Relaxed structures from a DFT study of interstitial O at the coincidence interface of Pnma NiSi(010) with two sheets of graphene

They can include metastable forms and reference structures, such as a clean host or a free molecule. Learned potentials proposed many of the starting structures, and made any amorphous part.

A slab (C84Ni65Si65), relaxed in r2SCAN+rVV10 with the first 58 atoms held:
214
Lattice="5.0979 5.5565 0 -10.1958 11.1131 0 0 0 31.92" pbc="T T F"
C -0.594 2.065 9.863
C 0.781 2.507 9.867
C -1.647 3.036 9.866
C 1.106 3.917 9.866
C -1.322 4.446 9.875
C 2.48 4.359 9.868
C 0.053 4.889 9.871
C -3.749 4.976 9.891
C -2.375 5.417 9.891
C 2.805 5.77 9.868
C -4.802 5.947 9.9
C 4.179 6.213 9.862
C 0.378 6.3 9.873
C 1.752 6.742 9.866
C -2.049 6.828 9.9
C -0.675 7.27 9.892
C -4.477 7.357 9.908
C -3.103 7.799 9.903
C -6.905 7.886 9.902
C 2.077 8.152 9.867
C -5.531 8.328 9.909
C -0.35 8.68 9.893
C -7.959 8.858 9.888
C 1.024 9.122 9.882
C -2.778 9.209 9.908
C -5.206 9.739 9.904
C -1.403 9.651 9.904
C -3.831 10.181 9.909
C -7.634 10.268 9.876
C -6.26 10.71 9.884
C -1.078 11.061 9.904
C -8.687 11.239 9.863
C -3.506 11.59 9.909
C -2.132 12.033 9.91
C -5.935 12.12 9.878
C -8.362 12.648 9.864
C -4.56 12.562 9.895
C -6.988 13.09 9.866
C -4.235 13.972 9.882
C -6.663 14.5 9.867
C -5.289 14.943 9.87
C -4.963 16.354 9.863
Si -2.741 3.088 13.341
Si 2.358 3.109 13.333
Si -0.199 5.089 13.341
Si -2.754 8.647 13.346
Si -7.851 8.66 13.332
Si -5.306 10.656 13.338
Si -0.206 10.655 13.345
Si -5.287 16.213 13.329
Ni 0.627 1.664 13.402
Ni -1.927 6.532 13.411
Ni 3.173 6.527 13.409
Ni -4.482 7.213 13.417
Ni 0.625 7.204 13.419
Ni -7.029 12.102 13.413
Ni -1.935 12.096 13.412
Ni -4.481 12.772 13.406
C 0.537 1.135 6.502
C 0.862 2.543 6.502
C 2.236 2.987 6.502
C -1.565 3.072 6.505
C -0.191 3.516 6.503
C -2.619 4.045 6.51
C 2.561 4.395 6.502
C 3.935 4.839 6.502
C 0.134 4.925 6.505
C 1.508 5.368 6.503
C -2.294 5.454 6.513
C -0.92 5.898 6.51
C -4.721 5.983 6.519
C 4.261 6.247 6.502
C -3.347 6.427 6.517
C 1.833 6.777 6.505
C -5.775 6.956 6.52
C 3.207 7.221 6.503
C -0.594 7.306 6.513
C 0.779 7.75 6.51
C -3.022 7.835 6.519
C -1.648 8.279 6.518
C -5.45 8.364 6.52
C -4.076 8.808 6.52
C -7.877 8.893 6.513
C 1.105 9.158 6.513
C -6.503 9.337 6.516
C -1.323 9.687 6.519
C -8.931 9.867 6.507
C 0.051 10.131 6.517
C -3.75 10.216 6.52
C -6.178 10.746 6.513
C -2.376 10.66 6.52
C -4.804 11.19 6.516
C -8.605 11.275 6.505
C -7.231 11.719 6.507
C -2.051 12.069 6.52
C -4.479 12.598 6.513
C -3.105 13.042 6.516
C -6.906 13.127 6.505
C -5.532 13.571 6.508
C -5.207 14.979 6.505
Si -0.929 2.232 14.947
Si -3.486 5.944 14.945
Si -6.044 7.806 14.944
Si -0.936 7.795 14.945
Si -3.491 11.514 14.947
Si -6.035 13.361 14.949
Ni 0.73 3.763 14.956
Ni -1.822 4.418 14.961
Ni 3.283 4.428 14.961
Si 1.618 5.945 14.952
Ni -4.379 9.329 14.954
Ni 0.728 9.318 14.954
Ni -6.929 9.99 14.956
Ni -1.83 9.982 14.956
Si -8.587 11.522 14.952
Ni -4.372 14.89 14.956
Ni 0.647 1.666 16.65
Si -2.769 3.155 16.61
Si 2.327 3.178 16.619
Si -0.218 5.013 16.616
Ni -1.902 6.523 16.632
Ni 3.2 6.529 16.646
Ni -4.461 7.213 16.634
Ni 0.646 7.206 16.639
Si -7.878 8.737 16.613
Si -2.778 8.713 16.599
Si -5.331 10.593 16.605
Si -0.229 10.579 16.602
Ni -7.003 12.102 16.648
Ni -1.907 12.096 16.635
Ni -4.458 12.784 16.641
Si -5.314 16.142 16.62
Si -0.947 2.244 18.304
Ni 0.736 3.753 18.305
Ni -1.82 4.422 18.282
Ni 3.288 4.441 18.302
Si -3.511 5.921 18.27
Si 1.6 5.936 18.295
Si -6.062 7.825 18.278
Si -0.961 7.799 18.279
Ni -4.371 9.322 18.271
Ni 0.728 9.302 18.276
Ni -6.919 10.007 18.29
Ni -1.827 9.986 18.268
Si -8.6 11.518 18.311
Si -3.507 11.503 18.28
Si -6.053 13.379 18.298
Ni -4.364 14.889 18.302
Si -2.776 3.155 19.947
Ni -1.926 6.514 19.924
Ni -4.467 7.202 19.919
Ni 0.633 7.204 19.938
Si -2.788 8.698 19.915
Si -5.313 10.601 19.942
Si -0.238 10.572 19.93
Ni -1.912 12.101 19.918
Ni -4.452 12.789 19.937
Ni 0.648 1.664 19.984
Si 2.341 3.181 19.98
Si -0.234 5.018 19.955
Ni 3.196 6.535 19.967
Si -7.866 8.743 19.964
Ni -6.996 12.114 19.968
Si -5.316 16.147 19.982
Ni -1.859 9.97 21.55
Ni 0.728 3.749 21.605
Ni -1.85 4.424 21.608
Si -3.545 5.929 21.615
Si 1.604 5.965 21.627
Si -6.026 7.831 21.577
Si -0.994 7.774 21.601
Ni -4.361 9.326 21.598
Ni 0.708 9.282 21.585
Ni -6.892 10.025 21.616
Si -3.496 11.536 21.623
Ni -4.359 14.898 21.634
Si -0.974 2.245 21.667
Ni 3.275 4.455 21.659
Si -8.575 11.529 21.669
Si -6.012 13.364 21.659
Si -0.227 5.041 23.235
Ni -1.975 6.501 23.246
Ni 0.6 7.229 23.229
Si -2.78 8.665 23.24
Si -0.38 10.499 23.186
Ni -1.9 12.158 23.174
Ni 0.645 1.647 23.335
Si 2.316 3.157 23.31
Ni -4.481 7.149 23.328
Si -7.826 8.737 23.29
Si -5.261 10.594 23.283
Ni -6.954 12.119 23.335
Ni -4.405 12.8 23.283
Si -5.341 16.171 23.326
Si -2.844 3.255 23.376
Ni 3.155 6.615 23.368
Ni 0.755 3.781 24.804
Ni 3.237 4.52 24.806
Ni 0.431 9.203 24.794
Ni -4.295 14.888 24.818
Si -0.994 2.424 24.91
Ni -1.724 4.612 24.893
Si -3.631 5.711 24.936
Ni -4.19 9.377 24.876
Ni -6.847 9.981 24.856
Si -8.573 11.422 24.936
Si 1.467 5.921 24.995
Si -6.007 7.938 25.009
Si -6.118 13.6 24.983
Si -3.062 11.464 25.097
Si -0.736 6.992 25.202
Ni -0.797 11.303 25.295
Ni -5.205 11.665 25.323
Si -1.832 9.233 25.433

A slab (C84Ni65OSi65), relaxed in r2SCAN+rVV10 with the first 58 atoms held:
215
Lattice="5.0979 5.5565 0 -10.1958 11.1131 0 0 0 31.92" pbc="T T F"
C -0.594 2.065 9.863
C 0.781 2.507 9.867
C -1.647 3.036 9.866
C 1.106 3.917 9.866
C -1.322 4.446 9.875
C 2.48 4.359 9.868
C 0.053 4.889 9.871
C -3.749 4.976 9.891
C -2.375 5.417 9.891
C 2.805 5.77 9.868
C -4.802 5.947 9.9
C 4.179 6.213 9.862
C 0.378 6.3 9.873
C 1.752 6.742 9.866
C -2.049 6.828 9.9
C -0.675 7.27 9.892
C -4.477 7.357 9.908
C -3.103 7.799 9.903
C -6.905 7.886 9.902
C 2.077 8.152 9.867
C -5.531 8.328 9.909
C -0.35 8.68 9.893
C -7.959 8.858 9.888
C 1.024 9.122 9.882
C -2.778 9.209 9.908
C -5.206 9.739 9.904
C -1.403 9.651 9.904
C -3.831 10.181 9.909
C -7.634 10.268 9.876
C -6.26 10.71 9.884
C -1.078 11.061 9.904
C -8.687 11.239 9.863
C -3.506 11.59 9.909
C -2.132 12.033 9.91
C -5.935 12.12 9.878
C -8.362 12.648 9.864
C -4.56 12.562 9.895
C -6.988 13.09 9.866
C -4.235 13.972 9.882
C -6.663 14.5 9.867
C -5.289 14.943 9.87
C -4.963 16.354 9.863
Si -2.741 3.088 13.341
Si 2.358 3.109 13.333
Si -0.199 5.089 13.341
Si -2.754 8.647 13.346
Si -7.851 8.66 13.332
Si -5.306 10.656 13.338
Si -0.206 10.655 13.345
Si -5.287 16.213 13.329
Ni 0.627 1.664 13.402
Ni -1.927 6.532 13.411
Ni 3.173 6.527 13.409
Ni -4.482 7.213 13.417
Ni 0.625 7.204 13.419
Ni -7.029 12.102 13.413
Ni -1.935 12.096 13.412
Ni -4.481 12.772 13.406
C 0.495 1.084 6.502
C -0.558 2.057 6.502
C 2.195 2.936 6.502
C -0.233 3.465 6.503
C 1.141 3.909 6.502
C -2.66 3.994 6.509
C -1.286 4.438 6.507
C 3.894 4.788 6.502
C -3.714 4.967 6.515
C 1.466 5.317 6.503
C -0.961 5.846 6.509
C 2.84 5.761 6.502
C 0.413 6.29 6.507
C -3.389 6.375 6.517
C -2.015 6.819 6.515
C -5.816 6.905 6.52
C 3.166 7.169 6.503
C -4.442 7.348 6.52
C 0.738 7.699 6.509
C -6.87 7.878 6.518
C 2.112 8.142 6.507
C -1.689 8.228 6.517
C -0.315 8.671 6.515
C -4.117 8.757 6.52
C -2.743 9.201 6.52
C -6.545 9.286 6.516
C -5.171 9.73 6.518
C -8.972 9.815 6.508
C 0.01 10.08 6.517
C -7.598 10.259 6.51
C -2.418 10.609 6.52
C -4.845 11.138 6.516
C -1.044 11.053 6.52
C -3.471 11.582 6.518
C -7.273 11.668 6.508
C -5.899 12.111 6.511
C -8.326 12.64 6.503
C -3.146 12.99 6.516
C -5.574 13.52 6.508
C -4.2 13.963 6.511
C -6.627 14.493 6.504
C -4.928 16.345 6.503
Si -0.928 2.231 14.947
Si -3.485 5.943 14.944
Si -6.046 7.805 14.946
Si -0.935 7.796 14.944
Si -3.492 11.516 14.949
Si -6.036 13.361 14.949
Ni 0.732 3.762 14.954
Ni -1.821 4.417 14.96
Ni 3.283 4.428 14.96
Si 1.619 5.943 14.951
Ni -4.381 9.329 14.952
Ni 0.728 9.318 14.953
Ni -6.93 9.99 14.955
Ni -1.832 9.983 14.956
Si -8.587 11.523 14.953
Ni -4.372 14.89 14.952
Ni 0.647 1.664 16.649
Si -2.766 3.152 16.607
Si 2.327 3.18 16.622
Si -0.215 5.009 16.617
Ni -1.899 6.521 16.627
Ni 3.202 6.527 16.647
Ni -4.462 7.214 16.632
Ni 0.649 7.203 16.637
Si -7.883 8.739 16.613
Si -2.78 8.711 16.596
Si -5.333 10.594 16.604
Si -0.231 10.581 16.599
Ni -1.91 12.098 16.641
Ni -4.461 12.784 16.641
Si -5.313 16.139 16.62
Ni -7.006 12.103 16.65
Si -0.943 2.241 18.307
Ni 0.739 3.751 18.31
Ni -1.818 4.42 18.279
Ni 3.291 4.439 18.308
Si -3.51 5.918 18.262
Si 1.604 5.933 18.294
Si -6.064 7.836 18.272
Si -0.96 7.8 18.271
Ni -4.374 9.324 18.271
Ni 0.73 9.3 18.268
Ni -6.924 10.011 18.289
Ni -1.829 9.985 18.259
Si -8.608 11.519 18.315
Si -3.517 11.502 18.281
Si -6.053 13.379 18.301
Ni -4.366 14.889 18.305
Si -2.773 3.15 19.942
Ni -1.925 6.512 19.911
Ni -4.47 7.202 19.909
Ni 0.634 7.204 19.93
Si -2.787 8.694 19.904
Si -5.329 10.598 19.947
Si -0.235 10.576 19.916
Ni -1.908 12.101 19.895
Ni -4.455 12.789 19.944
Ni 0.65 1.662 19.995
Si 2.344 3.182 19.988
Si -0.233 5.02 19.952
Ni 3.2 6.531 19.97
Si -7.875 8.753 19.973
Ni -7.002 12.114 19.966
Si -5.313 16.138 19.999
Ni -1.848 9.966 21.53
Ni 0.724 3.751 21.604
Ni -1.852 4.422 21.601
Si -3.541 5.93 21.6
Si 1.607 5.967 21.625
Si -6.037 7.831 21.57
Si -0.992 7.773 21.587
Ni -4.358 9.318 21.582
Ni 0.71 9.285 21.57
Ni -6.901 10.016 21.639
Si -3.47 11.527 21.595
Si -0.972 2.237 21.673
Ni 3.275 4.454 21.677
Si -8.583 11.518 21.68
Si -6.028 13.363 21.669
Ni -4.365 14.906 21.665
Si -0.229 5.063 23.217
Ni -1.978 6.51 23.238
Ni 0.595 7.241 23.217
Si -2.778 8.674 23.224
Si -0.374 10.504 23.172
Si -5.247 10.629 23.24
Ni -1.892 12.157 23.171
Ni -4.397 12.789 23.193
Ni 0.631 1.618 23.337
Si 2.32 3.123 23.281
Ni -4.472 7.157 23.301
Si -7.873 8.732 23.33
Ni -6.98 12.107 23.35
Si -2.851 3.253 23.365
Ni 3.152 6.594 23.369
Si -5.329 16.162 23.388
Ni 0.747 3.794 24.759
Ni 3.221 4.457 24.807
Ni 0.424 9.208 24.785
Ni -4.191 9.426 24.846
Ni -6.79 9.967 24.791
Si -0.995 2.442 24.861
Ni -1.727 4.618 24.871
Si -3.632 5.72 24.919
Ni -4.372 14.891 24.898
Si 1.48 5.916 24.979
Si -5.978 7.936 24.994
Si -8.46 11.471 25.075
Si -3.056 11.554 25.128
Si -0.724 7.009 25.189
Ni -5.203 11.765 25.238
Ni -0.786 11.311 25.288
Si -1.847 9.271 25.405
Si -6.666 13.44 25.398
O -7.954 12.623 26.206

A slab (C84Ni65Si65), relaxed in r2SCAN+rVV10 with the first 58 atoms held:
214
Lattice="5.0979 5.5565 0 -10.1958 11.1131 0 0 0 31.92" pbc="T T F"
C -0.594 2.065 9.863
C 0.781 2.507 9.867
C -1.647 3.036 9.866
C 1.106 3.917 9.866
C -1.322 4.446 9.875
C 2.48 4.359 9.868
C 0.053 4.889 9.871
C -3.749 4.976 9.891
C -2.375 5.417 9.891
C 2.805 5.77 9.868
C -4.802 5.947 9.9
C 4.179 6.213 9.862
C 0.378 6.3 9.873
C 1.752 6.742 9.866
C -2.049 6.828 9.9
C -0.675 7.27 9.892
C -4.477 7.357 9.908
C -3.103 7.799 9.903
C -6.905 7.886 9.902
C 2.077 8.152 9.867
C -5.531 8.328 9.909
C -0.35 8.68 9.893
C -7.959 8.858 9.888
C 1.024 9.122 9.882
C -2.778 9.209 9.908
C -5.206 9.739 9.904
C -1.403 9.651 9.904
C -3.831 10.181 9.909
C -7.634 10.268 9.876
C -6.26 10.71 9.884
C -1.078 11.061 9.904
C -8.687 11.239 9.863
C -3.506 11.59 9.909
C -2.132 12.033 9.91
C -5.935 12.12 9.878
C -8.362 12.648 9.864
C -4.56 12.562 9.895
C -6.988 13.09 9.866
C -4.235 13.972 9.882
C -6.663 14.5 9.867
C -5.289 14.943 9.87
C -4.963 16.354 9.863
Si -2.741 3.088 13.341
Si 2.358 3.109 13.333
Si -0.199 5.089 13.341
Si -2.754 8.647 13.346
Si -7.851 8.66 13.332
Si -5.306 10.656 13.338
Si -0.206 10.655 13.345
Si -5.287 16.213 13.329
Ni 0.627 1.664 13.402
Ni -1.927 6.532 13.411
Ni 3.173 6.527 13.409
Ni -4.482 7.213 13.417
Ni 0.625 7.204 13.419
Ni -7.029 12.102 13.413
Ni -1.935 12.096 13.412
Ni -4.481 12.772 13.406
C 0.505 1.148 6.502
C -0.549 2.121 6.502
C 2.204 3.001 6.503
C -0.224 3.53 6.503
C 1.15 3.973 6.503
C -2.651 4.059 6.51
C -1.277 4.503 6.508
C 3.903 4.853 6.503
C -3.705 5.032 6.516
C 1.476 5.382 6.504
C 2.85 5.826 6.503
C -0.952 5.911 6.51
C -3.379 6.44 6.518
C 0.422 6.355 6.508
C -2.005 6.884 6.516
C -5.807 6.97 6.521
C 3.175 7.234 6.503
C -4.433 7.413 6.521
C 0.747 7.763 6.51
C -6.861 7.943 6.519
C 2.121 8.207 6.507
C -1.68 8.292 6.518
C -0.306 8.736 6.516
C -4.108 8.822 6.521
C -2.734 9.265 6.521
C -6.535 9.351 6.516
C -5.161 9.795 6.519
C -8.963 9.88 6.508
C 0.019 10.145 6.518
C -7.589 10.324 6.511
C -2.408 10.674 6.521
C -1.034 11.118 6.521
C -4.836 11.203 6.517
C -3.462 11.647 6.519
C -7.263 11.732 6.508
C -5.89 12.176 6.511
C -8.317 12.705 6.504
C -3.137 13.055 6.517
C -5.564 13.584 6.508
C -4.19 14.028 6.511
C -6.618 14.557 6.504
C -4.919 16.41 6.504
Si -0.929 2.232 14.947
Si -3.486 5.944 14.945
Si -6.044 7.806 14.945
Si -0.936 7.795 14.945
Si -3.491 11.514 14.947
Si -6.035 13.361 14.949
Ni 0.73 3.763 14.956
Ni -1.823 4.418 14.961
Ni 3.282 4.428 14.961
Si 1.618 5.945 14.952
Ni -4.38 9.329 14.954
Ni 0.728 9.318 14.954
Ni -6.929 9.99 14.956
Ni -1.831 9.982 14.956
Si -8.587 11.522 14.952
Ni -4.372 14.89 14.956
Ni 0.646 1.665 16.65
Si -2.77 3.154 16.609
Si 2.326 3.178 16.619
Si -0.219 5.013 16.616
Ni -1.902 6.523 16.632
Ni 3.199 6.529 16.647
Ni -4.461 7.213 16.634
Ni 0.646 7.206 16.639
Si -7.878 8.736 16.613
Si -2.778 8.713 16.599
Si -5.331 10.593 16.605
Si -0.23 10.579 16.602
Ni -7.004 12.102 16.648
Ni -1.907 12.095 16.636
Ni -4.458 12.783 16.641
Si -5.315 16.142 16.62
Si -0.948 2.244 18.304
Ni 0.736 3.753 18.306
Ni -1.82 4.422 18.282
Ni 3.287 4.441 18.303
Si -3.511 5.921 18.27
Si 1.599 5.936 18.296
Si -6.062 7.824 18.278
Si -0.961 7.799 18.279
Ni -4.372 9.322 18.271
Ni 0.727 9.302 18.276
Ni -6.92 10.007 18.29
Ni -1.827 9.986 18.268
Si -8.601 11.517 18.311
Si -3.508 11.502 18.28
Si -6.054 13.379 18.298
Ni -4.364 14.889 18.302
Si -2.777 3.155 19.948
Ni -1.927 6.514 19.924
Ni -4.468 7.202 19.919
Ni 0.632 7.204 19.939
Si -2.789 8.698 19.915
Si -5.314 10.601 19.942
Si -0.239 10.572 19.93
Ni -1.912 12.1 19.919
Ni -4.453 12.789 19.937
Ni 0.648 1.664 19.985
Si 2.34 3.18 19.98
Si -0.235 5.018 19.955
Ni 3.195 6.535 19.967
Si -7.867 8.743 19.964
Ni -6.996 12.114 19.968
Si -5.317 16.147 19.983
Ni -1.86 9.97 21.55
Ni 0.727 3.749 21.605
Ni -1.851 4.423 21.609
Si -3.546 5.929 21.615
Si 1.603 5.965 21.627
Si -6.027 7.83 21.577
Si -0.995 7.774 21.601
Ni -4.362 9.325 21.598
Ni 0.707 9.281 21.585
Ni -6.893 10.025 21.616
Si -3.498 11.536 21.623
Ni -4.36 14.898 21.634
Si -0.975 2.245 21.667
Ni 3.273 4.455 21.659
Si -8.576 11.529 21.669
Si -6.013 13.363 21.659
Si -0.228 5.04 23.235
Ni -1.976 6.5 23.247
Ni 0.598 7.228 23.229
Si -2.781 8.664 23.24
Si -0.381 10.499 23.186
Ni -1.901 12.158 23.174
Ni 0.644 1.646 23.335
Si 2.315 3.157 23.31
Ni -4.482 7.149 23.329
Si -7.827 8.737 23.29
Si -5.262 10.593 23.283
Ni -6.955 12.119 23.335
Ni -4.407 12.8 23.282
Si -5.343 16.17 23.326
Si -2.845 3.254 23.377
Ni 3.154 6.614 23.368
Ni 0.754 3.78 24.804
Ni 3.235 4.52 24.806
Ni 0.428 9.202 24.794
Ni -4.296 14.887 24.818
Si -0.995 2.423 24.91
Ni -1.725 4.611 24.893
Si -3.632 5.71 24.936
Ni -4.191 9.377 24.877
Ni -6.848 9.98 24.856
Si -8.575 11.421 24.935
Si 1.465 5.921 24.995
Si -6.008 7.938 25.009
Si -6.12 13.6 24.984
Si -3.063 11.465 25.097
Si -0.737 6.994 25.202
Ni -0.798 11.302 25.295
Ni -5.207 11.665 25.323
Si -1.834 9.234 25.434

A slab (C84Ni65OSi65), relaxed in r2SCAN+rVV10 with the first 58 atoms held:
215
Lattice="5.0979 5.5565 0 -10.1958 11.1131 0 0 0 31.92" pbc="T T F"
C -0.594 2.065 9.863
C 0.781 2.507 9.867
C -1.647 3.036 9.866
C 1.106 3.917 9.866
C -1.322 4.446 9.875
C 2.48 4.359 9.868
C 0.053 4.889 9.871
C -3.749 4.976 9.891
C -2.375 5.417 9.891
C 2.805 5.77 9.868
C -4.802 5.947 9.9
C 4.179 6.213 9.862
C 0.378 6.3 9.873
C 1.752 6.742 9.866
C -2.049 6.828 9.9
C -0.675 7.27 9.892
C -4.477 7.357 9.908
C -3.103 7.799 9.903
C -6.905 7.886 9.902
C 2.077 8.152 9.867
C -5.531 8.328 9.909
C -0.35 8.68 9.893
C -7.959 8.858 9.888
C 1.024 9.122 9.882
C -2.778 9.209 9.908
C -5.206 9.739 9.904
C -1.403 9.651 9.904
C -3.831 10.181 9.909
C -7.634 10.268 9.876
C -6.26 10.71 9.884
C -1.078 11.061 9.904
C -8.687 11.239 9.863
C -3.506 11.59 9.909
C -2.132 12.033 9.91
C -5.935 12.12 9.878
C -8.362 12.648 9.864
C -4.56 12.562 9.895
C -6.988 13.09 9.866
C -4.235 13.972 9.882
C -6.663 14.5 9.867
C -5.289 14.943 9.87
C -4.963 16.354 9.863
Si -2.741 3.088 13.341
Si 2.358 3.109 13.333
Si -0.199 5.089 13.341
Si -2.754 8.647 13.346
Si -7.851 8.66 13.332
Si -5.306 10.656 13.338
Si -0.206 10.655 13.345
Si -5.287 16.213 13.329
Ni 0.627 1.664 13.402
Ni -1.927 6.532 13.411
Ni 3.173 6.527 13.409
Ni -4.482 7.213 13.417
Ni 0.625 7.204 13.419
Ni -7.029 12.102 13.413
Ni -1.935 12.096 13.412
Ni -4.481 12.772 13.406
O -1.533 6.334 4.995
C -0.972 5.817 6.224
C -2.089 6.848 6.228
C -1.33 4.388 6.448
C 0.418 6.296 6.449
C 0.458 1.075 6.543
C -0.595 2.043 6.537
C 2.151 2.937 6.534
C -0.275 3.447 6.517
C 1.108 3.901 6.519
C -2.692 3.985 6.457
C 3.859 4.782 6.543
C -3.764 4.978 6.463
C 1.441 5.316 6.517
C 2.811 5.754 6.537
C -3.477 6.369 6.459
C 3.129 7.164 6.523
C -4.501 7.348 6.532
C 0.703 7.687 6.458
C 2.076 8.136 6.491
C -1.73 8.276 6.457
C -0.369 8.68 6.462
C -4.168 8.763 6.535
C -2.785 9.217 6.532
C -5.212 9.727 6.549
C -0.039 10.085 6.5
C -7.639 10.258 6.547
C -1.091 11.057 6.538
C -7.317 11.667 6.544
C -5.939 12.111 6.547
C -8.366 12.634 6.54
C -5.617 13.52 6.545
C -4.244 13.963 6.548
C -6.665 14.491 6.541
C -3.915 15.37 6.545
C -4.963 16.339 6.544
C -5.871 6.91 6.553
C -6.919 7.882 6.558
C -6.591 9.286 6.552
C -2.466 10.621 6.554
C -4.89 11.143 6.552
C -3.518 11.589 6.558
C -3.195 12.995 6.556
Si -0.929 2.232 14.947
Si -3.485 5.944 14.945
Si -6.044 7.806 14.944
Si -0.935 7.795 14.945
Si -3.491 11.514 14.947
Si -6.035 13.361 14.949
Ni 0.731 3.763 14.956
Ni -1.822 4.418 14.961
Ni 3.283 4.428 14.96
Si 1.618 5.945 14.951
Ni -4.379 9.329 14.954
Ni 0.728 9.318 14.954
Ni -6.929 9.99 14.955
Ni -1.83 9.982 14.955
Si -8.587 11.522 14.952
Ni -4.372 14.89 14.956
Ni 0.647 1.665 16.65
Si -2.769 3.154 16.609
Si 2.327 3.178 16.619
Si -0.218 5.013 16.616
Ni -1.902 6.523 16.632
Ni 3.2 6.529 16.646
Ni -4.461 7.213 16.634
Ni 0.647 7.206 16.639
Si -7.877 8.737 16.613
Si -2.777 8.713 16.599
Si -5.331 10.593 16.604
Si -0.229 10.579 16.602
Ni -7.003 12.102 16.648
Ni -1.907 12.095 16.635
Ni -4.458 12.783 16.641
Si -5.314 16.142 16.62
Si -0.947 2.244 18.304
Ni 0.737 3.753 18.305
Ni -1.819 4.422 18.282
Ni 3.288 4.441 18.302
Si -3.51 5.921 18.27
Si 1.6 5.936 18.295
Si -6.061 7.825 18.277
Si -0.96 7.799 18.279
Ni -4.371 9.322 18.27
Ni 0.728 9.302 18.276
Ni -6.919 10.007 18.29
Ni -1.826 9.986 18.267
Si -8.6 11.517 18.311
Si -3.507 11.503 18.279
Si -6.053 13.379 18.297
Ni -4.363 14.889 18.302
Si -2.776 3.155 19.947
Ni -1.926 6.514 19.923
Ni -4.467 7.202 19.918
Ni 0.633 7.204 19.938
Si -2.787 8.698 19.915
Si -5.313 10.601 19.941
Si -0.238 10.572 19.93
Ni -1.911 12.1 19.918
Ni -4.452 12.789 19.937
Ni 0.649 1.664 19.984
Si 2.341 3.18 19.98
Si -0.234 5.018 19.955
Ni 3.197 6.535 19.966
Si -7.865 8.743 19.964
Ni -6.995 12.114 19.968
Si -5.316 16.147 19.982
Ni -1.859 9.97 21.549
Ni 0.728 3.749 21.605
Ni -1.85 4.424 21.608
Si -3.545 5.929 21.614
Si 1.605 5.965 21.627
Si -6.026 7.831 21.577
Si -0.994 7.774 21.6
Ni -4.36 9.326 21.597
Ni 0.708 9.281 21.585
Ni -6.891 10.025 21.615
Si -3.496 11.536 21.623
Ni -4.358 14.898 21.634
Si -0.974 2.245 21.667
Ni 3.275 4.455 21.659
Si -8.575 11.529 21.669
Si -6.011 13.363 21.659
Si -0.227 5.041 23.235
Ni -1.975 6.5 23.245
Ni 0.6 7.229 23.228
Si -2.78 8.664 23.239
Si -0.38 10.499 23.185
Ni -1.9 12.158 23.174
Ni 0.645 1.646 23.335
Si 2.317 3.156 23.31
Ni -4.48 7.149 23.328
Si -7.825 8.737 23.29
Si -5.26 10.593 23.283
Ni -6.954 12.119 23.335
Ni -4.405 12.8 23.283
Si -5.341 16.171 23.326
Si -2.844 3.255 23.376
Ni 3.156 6.615 23.368
Ni 0.755 3.781 24.803
Ni 3.237 4.52 24.805
Ni 0.43 9.203 24.793
Ni -4.294 14.887 24.817
Si -0.993 2.425 24.91
Ni -1.723 4.612 24.893
Si -3.631 5.711 24.935
Ni -4.189 9.377 24.875
Ni -6.847 9.98 24.856
Si -8.572 11.422 24.935
Si 1.467 5.921 24.994
Si -6.006 7.938 25.009
Si -6.117 13.6 24.983
Si -3.061 11.465 25.097
Si -0.735 6.993 25.201
Ni -0.796 11.302 25.295
Ni -5.205 11.665 25.323
Si -1.832 9.233 25.433
